Relaxed point defects in ScHf4N4 (I4/m)

Each is one defect in a periodic cell, named by the atoms that it adds and removes. Nearby atoms may have rearranged, and its site needn't be the most stable one. Unless it was free, the lattice is the bulk crystal's, which may come from another functional.

Tl in place of one Sc atom (Hf32N32Sc7Tl), relaxed in r2SCAN:
72
Lattice="-7.1838 7.1838 0 7.1838 0 8.9952 14.3677 14.3677 17.9904" pbc="T T T"
Hf -4.983 7.979 2.225
N -1.43 4.298 2.26
Hf 1.359 2.793 4.495
N 0.722 5.008 4.489
N -2.174 6.468 4.489
Hf -2.787 8.541 4.502
Sc 3.595 3.594 6.723
N -1.43 11.482 6.738
N 4.319 1.404 6.761
Hf 0.797 4.988 6.773
N 2.872 5.784 6.761
Hf 2.201 7.979 6.773
Hf -0.79 9.383 6.773
N 6.305 2.418 8.997
Hf 5.783 4.463 8.996
Hf 2.83 5.863 8.996
N 5.018 6.524 8.996
Tl 0.004 7.186 8.996
N 2.42 8.068 8.996
Hf 4.465 8.591 8.996
Hf 1.326 10.012 8.996
N 0.665 12.2 8.996
N 8.589 2.87 11.232
Hf 7.954 4.945 11.248
Hf 4.947 6.419 11.248
Hf 6.421 9.426 11.248
N 5.785 11.501 11.232
Hf 2.244 15.136 11.248
N 4.3 8.62 11.255
Sc 3.595 10.777 11.269
N 2.891 12.936 11.255
Hf 9.978 5.831 13.498
Sc 7.187 7.186 13.48
N 9.365 7.904 13.484
N 6.469 9.363 13.484
Hf 8.542 9.977 13.498
Hf 5.832 11.579 13.49
N 7.905 12.192 13.504
N 5.01 13.651 13.504
Sc 7.187 14.37 13.508
Hf 4.396 15.725 13.49
Hf 12.131 6.419 15.74
N 11.484 8.62 15.733
Sc 10.779 10.777 15.719
Hf 7.954 12.129 15.74
N 10.074 12.936 15.733
Hf 9.428 15.136 15.74
Hf 6.421 16.61 15.74
N 8.589 10.054 15.756
N 5.786 18.685 15.756
N 13.71 9.355 17.992
Hf 13.048 11.543 17.992
Hf 9.91 12.965 17.992
N 11.955 13.488 17.992
Sc 7.187 14.37 17.991
N 9.357 15.031 17.992
Hf 11.545 15.693 17.992
Hf 8.592 17.093 17.992
N 8.069 19.137 17.992
Hf 15.165 12.172 20.215
Hf 12.173 13.576 20.215
N 11.503 15.771 20.227
Hf 13.578 16.567 20.215
N 10.056 20.151 20.227
N 15.805 10.073 20.25
Sc 10.779 17.962 20.265
Hf 17.162 13.014 22.486
N 16.549 15.088 22.499
N 13.653 16.547 22.499
Hf 13.016 18.762 22.493
N 15.805 17.257 24.729
Hf 19.357 13.576 24.763

Tl in place of one Hf atom (Hf31N32Sc8Tl), relaxed in r2SCAN:
72
Lattice="-7.1838 7.1838 0 7.1838 0 8.9952 14.3677 14.3677 17.9904" pbc="T T T"
N -1.418 4.298 2.243
Hf -4.967 7.95 2.251
Hf 1.357 2.796 4.538
N 0.708 5.004 4.497
N -2.18 6.465 4.503
Sc -0.013 7.18 4.487
Hf -2.808 8.541 4.498
Sc 3.588 3.588 6.73
Hf 0.778 4.95 6.747
Hf 2.217 7.95 6.745
N 4.311 1.42 6.752
N 2.871 5.756 6.753
Hf -0.784 9.414 6.778
N -1.418 11.482 6.752
N 6.433 2.186 8.995
Hf 5.847 4.358 8.995
Hf 2.812 5.73 8.995
N 5.012 6.443 8.995
Sc 0.01 7.217 8.995
N 2.173 7.75 8.995
Hf 4.407 8.486 8.995
Tl 2.096 10.241 8.995
N 0.629 12.327 8.995
Hf 4.947 6.384 11.249
N 4.283 8.593 11.244
Hf 6.366 9.408 11.241
N 2.865 12.947 11.244
Hf 2.228 15.158 11.248
N 8.543 2.853 11.346
Hf 7.956 4.952 11.252
Sc 3.594 10.78 11.326
N 5.758 11.499 11.251
Hf 9.973 5.822 13.492
N 9.342 7.905 13.498
N 6.471 9.35 13.494
Hf 8.541 9.98 13.452
Hf 5.817 11.559 13.498
N 7.892 12.188 13.493
N 5.003 13.649 13.488
Sc 7.171 14.364 13.504
Hf 4.376 15.725 13.492
N 8.543 10.037 15.64
Hf 12.131 6.384 15.737
N 11.467 8.593 15.742
Sc 10.778 10.78 15.66
Hf 7.956 12.136 15.734
N 10.048 12.947 15.742
Hf 9.412 15.158 15.738
Hf 6.366 16.592 15.745
N 5.758 18.683 15.735
Sc 14.349 7.226 17.99
N 13.651 9.361 17.99
Hf 12.987 11.565 17.99
Hf 9.962 13.062 17.99
N 12.197 13.678 17.99
N 9.334 15.103 17.99
Hf 11.537 15.732 17.99
Hf 8.536 17.175 17.99
N 7.887 19.385 17.99
N 15.767 10.056 20.226
Hf 15.145 12.134 20.238
Hf 12.13 13.578 20.234
N 11.495 15.788 20.234
Hf 13.584 16.598 20.208
N 10.055 20.124 20.233
Sc 10.771 17.956 20.256
Hf 17.157 13.006 22.489
N 16.525 15.089 22.483
N 13.655 16.534 22.487
Hf 13.001 18.743 22.483
Hf 19.314 13.578 24.742
N 15.767 17.24 24.75

Tl in place of one N atom (Hf32N31Sc8Tl), relaxed in r2SCAN:
72
Lattice="-7.1838 7.1838 0 7.1838 0 8.9952 14.3677 14.3677 17.9904" pbc="T T T"
N -1.463 4.276 2.313
Hf -4.939 7.964 2.258
Hf 1.369 2.77 4.535
N -2.158 6.473 4.491
Sc 0.003 7.191 4.512
Hf -2.799 8.545 4.484
N 0.717 5.011 4.611
N 4.299 1.402 6.714
Sc 3.578 3.568 6.685
N 2.895 5.764 6.744
Hf 2.244 7.964 6.74
Hf -0.792 9.413 6.746
N -1.463 11.46 6.685
Hf 0.796 4.954 6.766
N 6.453 2.117 8.997
Hf 5.429 4.184 8.996
Hf 2.791 5.815 8.996
N 4.946 6.475 8.996
N 2.192 7.84 8.997
Hf 4.359 8.561 8.996
Hf 1.366 9.798 8.996
Tl 0.599 12.345 8.997
Hf 4.996 6.367 11.223
N 4.311 8.609 11.249
Sc 3.59 10.788 11.205
N 5.768 11.504 11.237
Hf 2.216 15.148 11.247
N 8.614 2.844 11.276
Hf 6.394 9.431 11.251
N 2.919 12.957 11.283
Hf 8.04 4.905 11.514
N 7.902 12.195 13.383
Hf 10.023 5.833 13.521
N 9.376 7.891 13.509
N 6.467 9.345 13.482
Hf 8.553 9.954 13.457
Hf 5.817 11.56 13.464
N 5.025 13.656 13.502
Hf 4.385 15.729 13.509
Hf 8.04 12.09 15.474
N 11.494 8.609 15.739
N 8.614 10.028 15.712
N 10.102 12.958 15.705
Hf 9.4 15.148 15.741
Hf 6.394 16.614 15.737
Hf 12.179 6.367 15.765
Sc 10.774 10.788 15.784
N 5.767 18.688 15.751
Sc 14.274 7.515 17.991
N 13.61 9.489 17.992
Hf 13.026 11.592 17.992
Hf 10.235 13.101 17.992
N 12.297 13.707 17.992
N 9.408 15.142 17.992
Hf 11.57 15.756 17.992
Hf 8.583 17.213 17.992
N 7.916 19.392 17.992
Sc 7.192 21.54 17.991
N 15.799 10.073 20.231
Hf 15.164 12.138 20.223
Hf 13.576 16.597 20.243
N 10.079 20.132 20.244
Hf 12.17 13.597 20.255
N 11.483 15.769 20.274
Sc 10.762 17.936 20.303
Hf 17.207 13.017 22.462
Sc 14.371 14.374 22.476
N 16.56 15.075 22.474
N 13.651 16.529 22.501
Hf 13 18.744 22.52
Hf 19.354 13.597 24.724
N 15.799 17.257 24.748
